Relaxed structures from a DFT study of antisite disorder in RuSi (Pm-3m); long-range order parameter 0.51, where 1 is ordered and 0 random

They can include metastable forms, forms that only their symmetry keeps from distorting, and reference structures, such as a clean host or a free molecule. Many lattices were held, and may come from another functional. Learned potentials proposed many of the starting structures, and made any amorphous part.

A periodic cell (106 Ru and 106 Si atoms), relaxed in PBEsol with the lattice free:
212
Lattice="-0.1816 -12.0265 5.7813 3.1501 -6.2151 -12.0578 14.8122 3.164 2.752" pbc="T T T"
Ru 3.346 -6.116 -11.404
Si 10.2 -4.629 -10.546
Ru 3.586 -10.051 -9.729
Si 6.916 -4.625 -9.652
Ru 6.284 -9.337 -9.605
Ru 5.695 -6.6 -9.578
Ru 8.718 -6.238 -9.514
Ru 11.674 -5.835 -9.129
Ru 2.86 -5.932 -8.783
Ru 15.524 -4.015 -8.614
Si 4.594 -11.707 -8.225
Si 13.183 -4.224 -8.164
Ru 4.948 -4.498 -7.891
Si 10.234 -4.448 -7.808
Si 4.564 -6.88 -7.553
Si 6.808 -9.952 -7.491
Si 13.273 -7.986 -7.461
Si 3.746 -9.541 -7.361
Ru 7.116 -7.57 -7.416
Ru 10.699 -7.683 -7.317
Si 15.83 -7.761 -7.188
Si 17.318 -4.787 -7.245
Ru 7.867 -4.34 -7.228
Si 8.5 -11.483 -6.938
Ru 10.77 -11.985 -6.828
Si 14.871 -5.467 -6.673
Si 8.795 -8.943 -6.506
Ru 6.276 -12.024 -6.384
Ru 17.309 -9.498 -6.351
Si 8.979 -6.258 -6.407
Ru 3.427 -15.228 -6.309
Ru 12.445 -5.824 -6.317
Ru 11.77 -3.115 -6.263
Ru 3.358 -11.625 -6.167
Ru 2.967 -3.187 -6.179
Ru 14.886 -3.034 -6.065
Si 5.433 -8.458 -6.006
Si 12.135 -9.453 -5.883
Ru 2.762 -6.06 -5.861
Ru 5.804 -2.892 -5.935
Si 12.994 -11.971 -5.752
Ru 5.722 -5.715 -5.83
Ru 6.132 -15.079 -5.704
Si 9.421 -3.098 -5.742
Ru 14.494 -9.231 -5.528
Si 10.037 -13.846 -5.312
Ru 16.295 -6.856 -5.096
Si 4.439 -13.485 -4.998
Si 10.246 -10.532 -4.94
Si 2.015 -10.061 -4.914
Si 10.608 -7.815 -4.898
Si 7.354 -7.248 -4.872
Si 16.446 -11.038 -4.797
Si 13.86 -7.08 -4.839
Si 7.399 -4.317 -4.758
Si 13.553 -1.591 -4.841
Si 16.291 -1.431 -4.775
Si 13.435 -4.361 -4.656
Ru 13.617 -13.961 -4.605
Si 7.214 -13.228 -4.59
Si 16.398 -4.453 -4.617
Si 4.411 -16.523 -4.512
Ru 16.246 -13.661 -4.513
Si 6.983 -10.768 -4.46
Si 1.477 -4.467 -4.512
Si 4.484 -10.481 -4.442
Si 10.949 -4.723 -4.363
Si 4.313 -6.861 -4.303
Ru 4.397 -4.296 -4.133
Ru 8.61 -9.143 -3.995
Ru 8.52 -15.082 -3.858
Ru 11.448 -12.284 -3.916
Ru 9.209 -6.252 -3.758
Ru 5.778 -8.641 -3.687
Ru 14.41 -11.501 -3.586
Ru 11.266 -14.953 -3.455
Ru 11.777 -2.599 -3.463
Si 13.214 -9.178 -3.423
Ru 2.898 -14.994 -3.315
Ru 3.031 -12.009 -3.346
Ru 9.07 -3.412 -3.344
Si 9.06 -12.749 -3.207
Ru 12.007 -6.817 -3.241
Ru 14.745 -2.996 -3.223
Ru 6.221 -2.822 -3.17
Ru 6.388 -5.789 -3.078
Ru 5.845 -14.372 -3.01
Ru 14.82 -5.896 -2.964
Si 5.691 -12.058 -2.859
Ru 2.61 -6.095 -2.853
Ru 2.93 -9.064 -2.828
Ru 2.611 -3.263 -2.761
Ru 15.451 -8.773 -2.692
Si 10.325 -10.486 -2.572
Si 16.473 -10.833 -2.268
Ru 13.306 -13.73 -2.166
Si 15.86 -13.692 -2.15
Si 7.41 -10.245 -2.061
Si 12.729 -11.318 -1.983
Si 4.637 -7.364 -1.972
Si 13.246 -4.464 -1.964
Si 13.376 -1.484 -1.974
Si 8.278 -5.121 -1.794
Ru 10.898 -4.636 -1.844
Si 9.647 -1.562 -1.845
Si 10.894 -13.27 -1.715
Si 10.078 -7.17 -1.709
Si 16.272 -4.383 -1.683
Si 4.054 -13.682 -1.603
Si 0.953 -4.623 -1.645
Si 3.991 -10.769 -1.471
Ru 7.594 -7.884 -1.496
Si 13.721 -7.458 -1.53
Ru 4.776 -4.336 -1.481
Ru 1.181 -1.462 -1.489
Si 7.498 -13.81 -1.327
Si 1.396 -7.453 -1.315
Ru 4.454 -1.742 -1.296
Ru 11.828 -9.26 -1.162
Ru 7.118 -1.199 -1.199
Ru 8.973 -11.814 -0.996
Si 9.323 -9.282 -0.716
Ru 14.784 -12.084 -0.631
Si 14.343 -9.666 -0.624
Ru 2.442 -12.307 -0.533
Ru 6.07 -11.615 -0.537
Si 6.087 -6.048 -0.492
Ru 11.582 -2.228 -0.55
Ru 8.973 -3.391 -0.401
Ru 14.493 -2.837 -0.351
Si 6.49 -3.228 -0.268
Si 12.139 0.116 -0.272
Ru 14.532 0.084 -0.307
Si 3.276 -8.756 -0.153
Ru 11.833 -6.579 -0.223
Ru 2.501 -3.61 -0.228
Si 5.96 -9.241 -0.127
Ru 14.741 -5.71 -0.147
Ru 3.637 -6.373 -0.039
Si 5.359 0.248 -0.003
Ru 8.645 0.666 0.03
Ru 11.852 -12.144 0.079
Si 12.511 -4.342 0.323
Si 15.981 -7.735 0.443
Si 16.105 -10.793 0.913
Si 7.48 -7.395 0.897
Si 10.198 -5.096 0.857
Ru 7.782 -13.396 1.006
Si 7.736 -10.954 1.044
Si 4.547 -4.297 1.014
Si 1.51 -1.886 0.951
Si 10.228 -0.91 0.99
Si 4.077 -11.278 1.101
Ru 10.191 -10.085 1.196
Si 12.555 -10.136 1.192
Si 4.243 -1.565 1.158
Si 7.328 -1.109 1.196
Ru 10.935 1.504 1.227
Ru 1.286 -7.44 1.261
Si 10.024 -12.877 1.437
Si 10.556 -7.722 1.415
Si 13.472 -7.147 1.427
Si 13.412 1.756 1.371
Ru 3.918 -13.801 1.489
Ru 1.319 -13.599 1.484
Si 1.263 -11.257 1.495
Si 2.176 -5.247 1.488
Si 8.006 -4.219 1.523
Si 13.058 -1.872 1.452
Si 4.571 -7.844 1.78
Ru 14.587 -9.204 1.949
Ru 2.736 -9.468 2.058
Ru 11.303 -3.267 2.129
Ru 13.94 -4.278 2.157
Ru 5.853 -12.226 2.307
Ru 6.479 -9.228 2.322
Ru 6.099 -2.946 2.295
Ru 14.656 -12.124 2.438
Ru 15.608 -6.554 2.521
Ru 8.756 -6.256 2.477
Ru 8.956 -2.266 2.501
Ru 14.27 -0.187 2.564
Si 8.843 -8.967 2.725
Ru 11.722 -6.044 2.654
Si 6.395 -5.551 2.843
Ru 4.023 -5.873 2.957
Ru 2.958 -12.096 3.102
Ru 11.611 -11.808 3.091
Ru 8.748 -11.527 3.08
Ru 11.39 -0.471 3.149
Ru 11.936 -8.872 3.197
Si 14.627 -2.437 3.462
Si 13.523 -10.51 3.726
Si 13.51 -6.984 3.926
Ru 1.879 -7.783 3.984
Si 7.665 -3.692 4.001
Si 6.702 -10.913 4.077
Si 12.47 -4.12 4.063
Si 3.578 -10.056 4.243
Si 0.846 -11.097 4.286
Si 7.298 -7.903 4.266
Ru 9.963 -4.308 4.314
Si 10.289 -10.242 4.47
Ru 9.735 -7.683 4.546
Si 4.203 -7.649 4.519
Ru 5.672 -9.298 5.325
Ru 14.101 -8.982 5.377
Ru 12.009 -5.913 5.539
Ru 2.717 -11.721 5.677
Si 11.813 -8.457 5.65
Ru 14.893 -6.181 5.705
Si 8.909 -9.086 6.282

A periodic cell (106 Ru and 106 Si atoms), relaxed in PBEsol with the lattice free:
212
Lattice="-2.8483 6.3799 -11.5704 3.27 -12.387 -5.7081 -14.7745 -2.8477 0.3033" pbc="T T T"
Ru -2.153 -6.434 -16.898
Ru -9.472 -7.537 -16.202
Si -1.293 -4.132 -16.071
Si -7.122 -7.113 -16.018
Ru -4.252 -4.709 -15.903
Si -13.354 -7.311 -15.246
Si -3.891 -7.04 -15.197
Si -0.744 -7.45 -15.115
Ru -10.643 -3.967 -15.097
Ru -6.019 -2.945 -14.385
Si -8.4 -8.642 -14.335
Si -8.68 -2.785 -14.272
Ru -2.736 -2.788 -14.275
Ru -11.242 -7.815 -14.208
Ru -14.659 -5.462 -14.154
Ru -2.062 -5.539 -14.231
Ru -6.025 -5.862 -14.019
Ru -13.815 -8.967 -13.726
Ru -8.778 -6.171 -13.744
Si -11.022 -5.614 -13.461
Si -11.825 -10.1 -13.261
Si -4.114 -4.585 -13.287
Ru -1.707 2.036 -13.279
Si -4.191 -1.347 -13.065
Si -1.316 -1 -13.108
Si -7.533 -0.532 -12.892
Si -4.31 1.872 -12.949
Si -10.975 -3.175 -12.824
Ru -12.895 -1.54 -12.82
Ru -9.546 -10.027 -12.669
Si -3.319 -7.434 -12.714
Si -13.079 -6.808 -12.73
Si -7.445 -4.277 -12.654
Si -10.641 -0.699 -12.636
Si -6.104 -7.81 -12.515
Ru -0.934 -7.429 -12.54
Si -13.43 -3.967 -12.522
Ru -6.863 1.788 -12.47
Si -0.538 -5.012 -12.341
Si -9.341 -7.782 -12.125
Si -13.475 1.676 -12.078
Si -2.333 -3.168 -11.872
Ru -8.94 -2.244 -11.93
Ru -6.023 -2.151 -11.763
Ru -11.759 -8.48 -11.563
Ru -3.075 0.375 -11.582
Ru -2.663 -9.555 -11.465
Si -9.444 -5.302 -11.472
Ru -10.915 2.946 -11.49
Ru -2.702 -5.482 -11.373
Ru 0.327 -9.402 -11.31
Si 1.098 -6.971 -11.275
Ru -14.709 -5.56 -11.255
Ru -5.527 -4.872 -11.34
Si -5.558 0.137 -11.269
Si -8.547 3.27 -11.349
Ru -11.664 -11.431 -11.151
Ru -11.812 -5.418 -11.154
Ru -9.185 0.604 -11.169
Ru -3.144 3.245 -11.212
Si -5.242 -9.621 -11.069
Ru -7.489 -6.56 -11.119
Ru -14.864 -2.679 -11.086
Ru -14.775 0.024 -11.086
Ru -17.286 3.191 -11.052
Si -5.731 3.494 -11.082
Si -14.769 3.616 -11.148
Ru -7.773 -9.289 -10.752
Ru -12.014 0.2 -10.84
Ru -4.541 -7.446 -10.599
Ru -11.866 -2.611 -10.642
Si -3.881 -1.786 -10.525
Si -1.652 -7.642 -10.271
Si -10.042 -9.834 -10.231
Ru -7.988 -4.01 -10.026
Si -7.48 -1.475 -10.026
Si -1.343 -1.421 -10.044
Si -7.3 1.574 -9.994
Si -1.586 1.606 -9.967
Si -6.761 -11.388 -9.911
Si -10.297 -1.094 -9.863
Si -3.678 -10.992 -9.83
Ru -13.397 -7.459 -9.822
Ru -9.906 -7.439 -9.812
Si -0.918 -4.66 -9.766
Si -15.982 1.678 -9.79
Si -4.212 1.665 -9.731
Ru -13.49 2.159 -9.699
Si -4.181 -4.863 -9.47
Si -10.463 -4.079 -9.475
Si -10.43 1.628 -9.471
Si -13.205 -4.104 -9.436
Si -13.321 -1.269 -9.403
Ru -5.544 -2.83 -9.075
Ru -8.984 3.742 -9.115
Si -12.916 -11.409 -9.045
Ru 0.312 -6.818 -8.975
Si -7.495 -7.854 -8.943
Ru -11.819 -9.264 -8.815
Ru -2.945 -8.991 -8.678
Ru -6.426 -5.785 -8.698
Ru -2.664 -3.062 -8.714
Ru -2.986 -0.186 -8.742
Ru -5.844 0.148 -8.706
Ru -5.746 -9.655 -8.639
Si -8.942 -5.77 -8.557
Ru -5.988 3.076 -8.631
Ru -2.359 -6.07 -8.497
Ru -0.012 -9.665 -8.402
Ru -11.781 -5.939 -8.361
Ru -8.701 -0.21 -8.379
Ru -2.92 3.052 -8.385
Ru -14.598 -5.599 -8.272
Si -8.762 -2.675 -8.311
Ru -14.862 0.105 -8.285
Ru -10.697 -11.938 -8.2
Ru -8.533 -9.889 -8.167
Ru -14.942 -2.732 -8.169
Si -4.61 -7.306 -8.112
Ru -11.928 0.332 -8.123
Ru -10.993 -2.274 -7.808
Si -1.243 -7.976 -7.414
Si -7.505 1.734 -7.409
Si -3.934 -10.722 -7.259
Ru -13.403 -7.754 -7.27
Si -6.68 -3.966 -7.263
Si -4.316 -1.667 -7.312
Si -6.865 -11.256 -7.166
Si -1.286 -4.319 -7.166
Si -1.359 -1.506 -7.168
Si -6.896 -1.391 -7.174
Si -4.37 1.592 -7.151
Ru -9.914 2.074 -7.156
Si -10.36 -13.954 -6.958
Ru -4.374 -4.907 -6.984
Ru 1.955 -10.678 -6.934
Ru -10.39 -7.784 -6.929
Ru -12.844 -3.898 -6.94
Si -10.427 -10.147 -6.673
Si -10.487 -4.466 -6.723
Ru -13.3 -1.313 -6.719
Si -1.125 1.75 -6.691
Si -0.555 -11.201 -6.635
Ru -12.869 -10.573 -6.61
Si -5.339 -8.792 -6.338
Si -6.036 -6.345 -6.302
Ru -8.379 -5.813 -6.291
Si -10.498 -0.471 -6.331
Si -8.285 -8.566 -6.231
Si -2.812 -6.548 -6.007
Ru -0.359 -6.252 -6.012
Ru -8.397 -2.894 -6.022
Si -2.519 -12.512 -5.902
Ru -2.864 -2.849 -5.842
Ru -2.711 0.102 -5.838
Ru -3.014 -9.055 -5.699
Ru -5.48 -0.12 -5.708
Ru -8.311 0.108 -5.661
Ru -0.069 -9.076 -5.648
Ru -12.112 -6.079 -5.564
Ru -0.001 -3.117 -5.576
Ru -10.837 -12.129 -5.379
Si -12.038 -8.641 -5.438
Ru -14.648 -3.152 -5.315
Ru -5.605 -3.007 -5.199
Ru -12.168 0.522 -4.952
Si -6.193 -11.566 -4.874
Ru -11.709 -2.201 -4.899
Si -10.062 -6.735 -4.765
Ru -6.721 -7.842 -4.645
Si -3.948 -4.713 -4.632
Si -7.38 -4.554 -4.582
Si -8.543 -12.458 -4.527
Si 1.543 -7.723 -4.503
Si -3.891 -10.97 -4.371
Si -1.345 -4.794 -4.428
Si -1.542 -1.425 -4.417
Si -13.787 -1.131 -4.374
Si -4.224 1.475 -4.402
Ru -10.098 -4.302 -4.336
Si -7.007 -1.412 -4.32
Si -1.487 -8.042 -4.076
Si -4.389 -7.788 -4.145
Si -12.735 -4.254 -4.103
Si -4.172 -1.365 -4.073
Si -9.537 -1.926 -4.031
Ru -1.196 1.543 -4.021
Si -10.217 -10.532 -3.774
Si -13.302 -7.213 -3.767
Si -9.091 -8.389 -3.334
Ru -5.58 -5.704 -3.22
Ru 0 -6.365 -3.112
Ru -2.857 -6.253 -3.099
Ru -8.402 -6.078 -3.125
Si -0.168 -2.948 -3.06
Ru -11.881 -8.902 -2.962
Ru -2.626 -3.217 -3.031
Si -5.33 -3.36 -2.826
Si -11.803 -0.641 -2.803
Ru -8.309 -0.239 -2.786
Ru -2.662 -0.196 -2.668
Ru -11.39 -6.038 -2.581
Ru -5.446 0.4 -2.628
Ru -14.641 -3.422 -2.421
Si -9.252 -3.916 -2.187
Ru -11.696 -3.081 -2.109
Si -7.018 -1.984 -1.663
Si -7.039 -4.769 -1.611
Ru -4.525 -1.797 -1.277
Si -9.878 -1.476 -1.278
Si -1.397 -1.638 -1.25
Si -13.205 -4.86 -1.06

A periodic cell (106 Ru and 106 Si atoms), relaxed in PBEsol with the lattice free:
212
Lattice="0.1091 -5.7339 12.336 -8.8271 8.8787 6.2258 -11.6284 -8.6652 -3.2236" pbc="T T T"
Ru -10.31 -6.836 -1.838
Si -12.766 -6.828 -1.731
Si -7.482 -4.704 -1.421
Ru -5.87 -3.094 -0.602
Ru -11.66 -8.722 -0.391
Ru -9.044 -5.715 0.255
Ru -8.703 -2.905 0.332
Ru -11.824 -5.942 0.39
Ru -12.932 -3.728 1.294
Si -6.631 -1.915 1.296
Si -4.5 -3.773 1.357
Ru -10.698 -1.442 1.38
Si -10.229 -7.215 1.62
Ru -7.119 -4.47 1.593
Si -15.41 -3.936 1.631
Si -1.451 -1.607 1.557
Ru -3.831 -1.166 1.559
Si -10.381 -4.148 1.746
Si -13.065 -1.243 1.692
Si -12.772 -7.577 1.82
Si -10.876 -9.694 1.88
Ru -14.374 -5.941 2.364
Ru -14.75 0.368 2.529
Ru -5.145 -5.674 2.695
Ru -17.292 -2.56 2.714
Ru -17.643 0.288 2.716
Ru -3.126 2.615 2.816
Ru -8.868 -8.677 2.921
Ru -6.185 -0.016 2.861
Ru -8.963 -5.738 3.032
Si -2.515 0.126 2.992
Si -10.906 2.551 2.967
Si -8.593 -0.513 3.135
Ru -11.72 -5.794 3.192
Ru -8.85 -2.886 3.186
Ru -5.671 -2.769 3.21
Ru -14.541 -2.381 3.254
Si -5.57 2.514 3.282
Ru -3.025 -3.298 3.436
Ru -11.891 0.293 3.399
Ru -11.76 -2.786 3.459
Si -6.977 -6.89 3.942
Si -13.436 -4.421 4.07
Ru -8.766 3.025 4.107
Si -13.605 1.772 4.248
Si -16.048 -0.705 4.261
Si -10.305 -7.308 4.364
Ru -15.762 -4.682 4.398
Ru -7.057 -4.541 4.411
Si -18.962 -1.27 4.356
Si -10.4 4.739 4.421
Si -13.082 -10.052 4.511
Si -10.233 -9.915 4.46
Si -13.05 -7.334 4.464
Ru -4.207 -1.15 4.52
Si -6.906 4.638 4.481
Si -10.298 -1.441 4.644
Si -4.08 1.087 4.619
Si -10.205 -4.29 4.722
Si -9.799 0.978 4.672
Si -7.279 1.18 4.712
Ru -15.986 1.797 4.693
Si -6.912 -1.481 4.754
Si -4.574 -4.411 4.934
Ru -1.63 -1.166 4.872
Si -13.111 -1.521 5.094
Si -17.512 -3.221 5.161
Ru -11.45 2.785 5.248
Ru -8.476 -8.174 5.823
Si -17.739 0.751 5.82
Ru -11.876 5.757 5.84
Ru -11.525 -11.388 5.912
Si -8.357 -5.734 5.923
Ru -15.373 -2.246 5.93
Si -5.321 2.69 5.868
Ru -11.582 -8.463 5.992
Ru -12.2 -5.528 6.019
Ru -8.607 -2.697 5.97
Ru -14.476 -8.363 6.242
Si -14.588 -5.792 6.193
Ru -14.093 3.14 6.241
Ru -8.891 8.644 6.202
Ru -0.04 -2.863 6.333
Ru -11.415 -2.84 6.259
Ru -5.764 -2.703 6.301
Ru -14.029 0.359 6.272
Ru -2.987 -2.894 6.379
Si -9.199 3.336 6.355
Ru -9.012 5.842 6.354
Ru -10.952 -0.008 6.514
Ru -6.014 0.188 6.513
Si -13.618 -3.58 6.642
Ru -18.08 -1.426 6.618
Si -8.546 -0.385 6.632
Ru -3.142 -0.066 6.714
Ru -5.752 -5.398 6.755
Ru -7.008 3.948 6.854
Si -10.017 -9.892 7.297
Si -10.314 -6.979 7.408
Si -7.329 -9.801 7.516
Si -6.964 -7.223 7.543
Ru -9.878 -4.669 7.547
Si -15.962 -0.594 7.45
Si -12.465 1.766 7.469
Si -13.148 -9.948 7.641
Si -16.306 -3.835 7.572
Ru -15.876 1.903 7.598
Si -7.474 -4.002 7.657
Si -10.442 -12.815 7.835
Si -16.198 -7.078 7.761
Si -13.078 -7.056 7.793
Si -12.687 -1.071 7.922
Si -4.345 1.627 7.879
Si -7.294 1.701 7.915
Si -10.559 4.69 7.859
Si -1.407 -4.256 7.98
Si -4.211 -4.29 8.092
Si -4.691 -1.499 8.063
Ru -9.971 2.155 8.209
Ru -7.331 -1.653 8.345
Ru -10.255 -1.956 8.425
Ru -8.646 -11.501 8.621
Ru -14.711 -5.42 8.625
Si -12.11 -3.434 8.571
Ru -8.749 -8.355 8.708
Ru -14.458 -2.581 8.668
Ru -11.54 -8.544 8.847
Ru -5.689 -8.599 8.944
Si -8.322 3.785 8.893
Si -8.618 -5.988 9.042
Ru -17.602 -5.583 9
Ru -14.633 -8.421 9.072
Si -9.188 0.041 9.117
Si -11.39 -10.915 9.19
Ru -17.614 -2.701 9.227
Ru -14.465 0.206 9.164
Ru -2.892 -2.683 9.342
Ru -5.686 0.321 9.36
Ru -6.278 -5.647 9.456
Ru -5.997 3.249 9.46
Ru -9.023 5.951 9.543
Ru -12.01 -5.555 9.629
Ru -11.673 0.422 9.555
Si -11.695 3.078 9.567
Ru -2.77 -5.542 9.669
Si -6.577 -3.262 9.837
Si -10.087 -4.269 9.98
Si -15.928 -1.408 10.198
Ru -7.98 1.73 10.381
Si -13.676 -3.936 10.542
Ru -9.736 -9.907 10.597
Si -13.021 -7.551 10.615
Si -4.43 -7.141 10.619
Si -15.864 -6.764 10.568
Si -7.403 -7.521 10.722
Si -10.972 -1.575 10.657
Si -18.803 -4.009 10.811
Ru -8.75 -2.544 10.824
Si -4.405 -1.221 10.76
Si -7.324 -0.669 10.758
Ru -12.749 -10.009 10.935
Si -4.343 -4.15 10.88
Ru -9.719 -6.808 11.008
Si -7.387 4.659 10.962
Ru -16.205 -4.397 11.066
Ru -13.322 -1.531 11.063
Ru -13.35 1.888 11.092
Si -10.217 1.707 11.185
Si -7.862 -4.757 11.284
Ru -1.179 -3.817 11.284
Si -10.317 4.654 11.254
Si -14.843 0.262 11.713
Ru -14.77 -8.607 11.879
Si -11.098 -8.672 11.979
Si -11.572 -5.567 11.993
Ru -6.003 -2.735 12.014
Ru -17.407 -2.164 12.009
Ru -13.904 -5.81 12.073
Si -2.493 -5.741 12.132
Ru -5.721 -5.75 12.188
Si -14.974 -2.604 12.252
Ru -3.208 -2.59 12.327
Si -17.721 -5.69 12.407
Ru -5.856 0.134 12.419
Ru -11.596 0.17 12.413
Ru -8.744 0.141 12.601
Ru -8.761 3.219 12.676
Ru -11.104 -2.746 12.832
Ru -11.606 3.096 12.856
Si -8.632 -2.291 13.054
Ru -8.251 -6.003 13.212
Si -16.161 -4.201 13.527
Si -15.62 -7.136 13.563
Si -4.221 -4.504 13.621
Si -13.077 -1.329 13.576
Si -13.284 1.499 13.569
Si -7.289 1.6 13.696
Si -10.159 -4.827 13.771
Si -12.945 -4.097 13.763
Si -7.025 -4.054 13.822
Si -4.566 -1.354 13.854
Si -10.331 -0.902 14.102
Si -10.055 1.791 14.11
Ru -6.892 -1.746 14.484
Ru -14.662 -2.593 14.733
Ru -5.838 0.666 15.338
Ru -11.669 0.534 15.364
Ru -8.688 0.254 15.532
Ru -8.584 3.228 15.624
Si -13.093 -1.383 16.522
Si -10.099 1.567 16.984
Si -7.37 1.517 17.207
